Relaxed crystal structures

UVF6 (Fm-3m), relaxed in r2SCANh:
{"group": "Fm-3m", "cell": {"a": 8.487}, "sites": [["V", "4a", 0, 0, 0], ["U", "4b", 0.5, 0.5, 0.5], ["F", "24e", 0.2424, 0, 0]]}
